Relaxed structures from a DFT study of these cases:
- solid V(thd)2O; molecular crystal, 2 formula units per primitive cell, an ordered model of a disordered crystal
- gaseous V(thd)2O; 2 formula units per primitive cell, an ordered model of a disordered crystal

They can include metastable forms, forms that only their symmetry keeps from distorting, and reference structures, such as a clean host or a free molecule. Many lattices were held, and may come from another functional.

The crystal (VC22H38O5, net moment 2 μB), relaxed in rev-vdW-DF2 with the lattice free:
{"group": "P2_1", "cell": {"a": 9.241, "b": 10.762, "c": 12.646, "beta": 108.77}, "sites": [["C", "2a", 0.025, 0.0148, 0.0357], ["C", "2a", 0.0454, 0.1033, 0.5651], ["C", "2a", 0.0472, 0.1493, 0.6806], ["C", "2a", 0.0531, 0.44, 0.8946], ["C", "2a", 0.0966, 0.589, 0.0549], ["C", "2a", 0.1029, 0.9675, 0.5743], ["C", "2a", 0.1074, 0.9253, 0.9792], ["C", "2a", 0.1193, 0.6079, 0.5162], ["C", "2a", 0.1377, 0.1082, 0.1098], ["C", "2a", 0.1524, 0.1779, 0.5186], ["C", "2a", 0.2509, 0.164, 0.0731], ["C", "2a", 0.2786, 0.2413, 0.5901], ["C", "2a", 0.3497, 0.7199, 0.8249], ["C", "2a", 0.3572, 0.9064, 0.4162], ["C", "2a", 0.3708, 0.2349, 0.143], ["C", "2a", 0.3748, 0.7362, 0.2852], ["C", "2a", 0.3955, 0.2922, 0.5555], ["C", "2a", 0.461, 0.845, 0.3582], ["C", "2a", 0.476, 0.2648, 0.9806], ["C", "2a", 0.4853, 0.9258, 0.8696], ["C", "2a", 0.4935, 0.4423, 0.7146], ["C", "2a", 0.4985, 0.7852, 0.8947], ["H", "2a", 0.0193, 0.2491, 0.6792], ["H", "2a", 0.0265, 0.854, 0.9326], ["H", "2a", 0.0307, 0.8871, 0.1721], ["H", "2a", 0.0344, 0.9102, 0.6125], ["H", "2a", 0.0379, 0.5962, 0.294], ["H", "2a", 0.0434, 0.6498, 0.102], ["H", "2a", 0.0918, 0.9307, 0.4908], ["H", "2a", 0.1159, 0.5009, 0.8545], ["H", "2a", 0.1245, 0.5739, 0.5994], ["H", "2a", 0.1333, 0.3735, 0.9496], ["H", "2a", 0.1503, 0.9728, 0.9182], ["H", "2a", 0.1591, 0.134, 0.745], ["H", "2a", 0.165, 0.7033, 0.5253], ["H", "2a", 0.1654, 0.647, 0.0173], ["H", "2a", 0.1724, 0.524, 0.115], ["H", "2a", 0.1924, 0.5486, 0.4834], ["H", "2a", 0.2039, 0.879, 0.0417], ["H", "2a", 0.224, 0.9611, 0.6265], ["H", "2a", 0.2512, 0.143, 0.989], ["H", "2a", 0.2514, 0.7589, 0.845], ["H", "2a", 0.2539, 0.9433, 0.3531], ["H", "2a", 0.2679, 0.771, 0.2246], ["H", "2a", 0.2926, 0.2436, 0.6788], ["H", "2a", 0.3224, 0.8395, 0.4691], ["H", "2a", 0.3298, 0.7329, 0.735], ["H", "2a", 0.3444, 0.664, 0.3363], ["H", "2a", 0.355, 0.6193, 0.8426], ["H", "2a", 0.3689, 0.3082, 0.928], ["H", "2a", 0.3856, 0.9632, 0.889], ["H", "2a", 0.4029, 0.9774, 0.2214], ["H", "2a", 0.4118, 0.4754, 0.0788], ["H", "2a", 0.4157, 0.984, 0.4701], ["H", "2a", 0.4177, 0.4039, 0.7581], ["H", "2a", 0.4293, 0.8075, 0.0414], ["H", "2a", 0.4353, 0.522, 0.664], ["H", "2a", 0.443, 0.6922, 0.2383], ["H", "2a", 0.4707, 0.9439, 0.7812], ["H", "2a", 0.4734, 0.1654, 0.9595], ["O", "2a", 0.1216, 0.1308, 0.2054], ["O", "2a", 0.1246, 0.1705, 0.4118], ["O", "2a", 0.1312, 0.3881, 0.2783], ["O", "2a", 0.3844, 0.2602, 0.2456], ["O", "2a", 0.3939, 0.2933, 0.4531], ["V", "2a", 0.2229, 0.2597, 0.3164]]}

A free molecule (22 C, 38 H, 5 O and 1 V atoms, net moment 1 μB), relaxed in rev-vdW-DF2:
66
pbc="F F F"
H -0.422 -2.931 -3.103
H 0.343 2.806 3.287
H 4.187 -2.615 -2.891
H 3.565 -1.156 -2.061
H 3 -1.559 -3.704
H 1.507 -3.616 -4.068
H 1.023 -4.627 -2.673
H 2.713 -4.61 -3.223
H 3.497 -4.043 -0.91
H 1.817 -4.015 -0.312
H 2.869 -2.593 -0.072
H -4.152 -3.328 -2.682
H -3.182 -3.182 -1.193
H -2.443 -3.827 -2.681
H -3.601 0.364 -2.465
H -3.919 -0.712 -1.09
H -4.817 -0.938 -2.619
H -1.972 -2.264 -4.662
H -2.402 -0.537 -4.556
H -3.685 -1.772 -4.674
H -1.293 4.343 3.461
H -1.653 2.85 4.376
H -2.968 3.946 3.899
H -2.904 0.919 3.233
H -3.42 1.083 1.531
H -4.205 2.063 2.806
H -2.901 3.21 0.229
H -3.685 4.182 1.511
H -2.013 4.548 1.005
H 2.414 3.492 3.817
H 3.66 2.434 4.513
H 1.944 2.014 4.707
H 2.443 -0.297 3.705
H 4.157 0.176 3.554
H 3.262 -0.418 2.122
H 3.922 1.693 0.851
H 4.809 2.278 2.291
H 3.562 3.302 1.529
O 0.598 1.83 -1.712
O 1.255 -0.923 -1.05
O -1.354 -0.268 -1.352
O -1.107 1.457 0.618
O 1.516 0.869 0.856
C -0.279 -2.085 -2.437
C 0.298 2.234 2.367
C 0.981 -1.89 -1.863
C -1.399 -1.293 -2.124
C -0.937 2.119 1.712
C 1.459 1.577 1.929
C 3.299 -1.984 -2.732
C 1.82 -3.983 -3.078
C 2.613 -3.403 -0.767
C -3.152 -3.084 -2.289
C -3.839 -0.673 -2.187
C -2.696 -1.55 -4.241
C -2.009 3.514 3.573
C -3.249 1.632 2.467
C -2.735 3.735 1.18
C 2.681 2.441 4.009
C 3.182 0.18 3.041
C 3.831 2.265 1.784
C 2.161 -2.831 -2.126
C -2.775 -1.648 -2.704
C -2.217 2.759 2.257
C 2.774 1.631 2.712
V 0.223 0.705 -0.634

A free molecule (22 C, 38 H, 5 O and 1 V atoms, net moment 1 μB), relaxed in rev-vdW-DF2:
66
pbc="F F F"
H 0.05 -2.914 3.175
H -0.112 2.719 -3.342
H -3.327 -3.211 4.242
H -1.644 -2.816 4.653
H -2.004 -3.884 3.264
H -3.124 -2.92 1.164
H -3.545 -1.186 1.102
H -4.435 -2.288 2.196
H -2.229 -0.319 4.537
H -3.914 -0.777 4.166
H -3.026 0.336 3.082
H 4.585 -2.229 2.7
H 3.356 -1.273 3.573
H 3.802 -0.83 1.904
H 3.303 -4.344 3.098
H 1.592 -4.499 2.644
H 2.069 -3.451 4.012
H 3.127 -2.326 -0.049
H 2.213 -3.832 0.243
H 3.919 -3.715 0.754
H 1.868 3.52 -4.05
H 1.405 2.003 -4.876
H 3.105 2.517 -4.837
H 2.111 -0.26 -3.888
H 3.069 -0.309 -2.383
H 3.803 0.304 -3.895
H 3.724 1.856 -1.204
H 4.45 2.46 -2.725
H 3.221 3.432 -1.87
H -1.845 4.154 -3.41
H -3.524 3.649 -3.693
H -2.192 2.617 -4.256
H -3.227 0.652 -2.967
H -4.551 1.732 -2.453
H -3.603 0.831 -1.231
H -3.103 3.023 -0.026
H -4.049 3.912 -1.258
H -2.364 4.386 -0.906
O 0.607 1.906 1.633
O -1.198 -0.356 1.46
O 1.426 -0.804 1.007
O 1.376 0.915 -0.982
O -1.248 1.363 -0.529
C 0.077 -2.07 2.496
C -0.045 2.171 -2.409
C -1.114 -1.369 2.253
C 1.282 -1.778 1.839
C 1.185 1.593 -2.06
C -1.211 2.003 -1.647
C -2.337 -2.99 3.814
C -3.448 -2.056 1.766
C -2.932 -0.552 3.721
C 3.64 -1.675 2.587
C 2.355 -3.791 3.005
C 2.976 -3.153 0.658
C 2.174 2.481 -4.251
C 2.878 0.267 -3.299
C 3.522 2.406 -2.133
C -2.517 3.282 -3.441
C -3.546 1.365 -2.19
C -3.049 3.528 -0.999
C -2.444 -1.765 2.901
C 2.548 -2.618 2.039
C 2.424 1.7 -2.956
C -2.569 2.553 -2.094
V 0.231 0.723 0.62
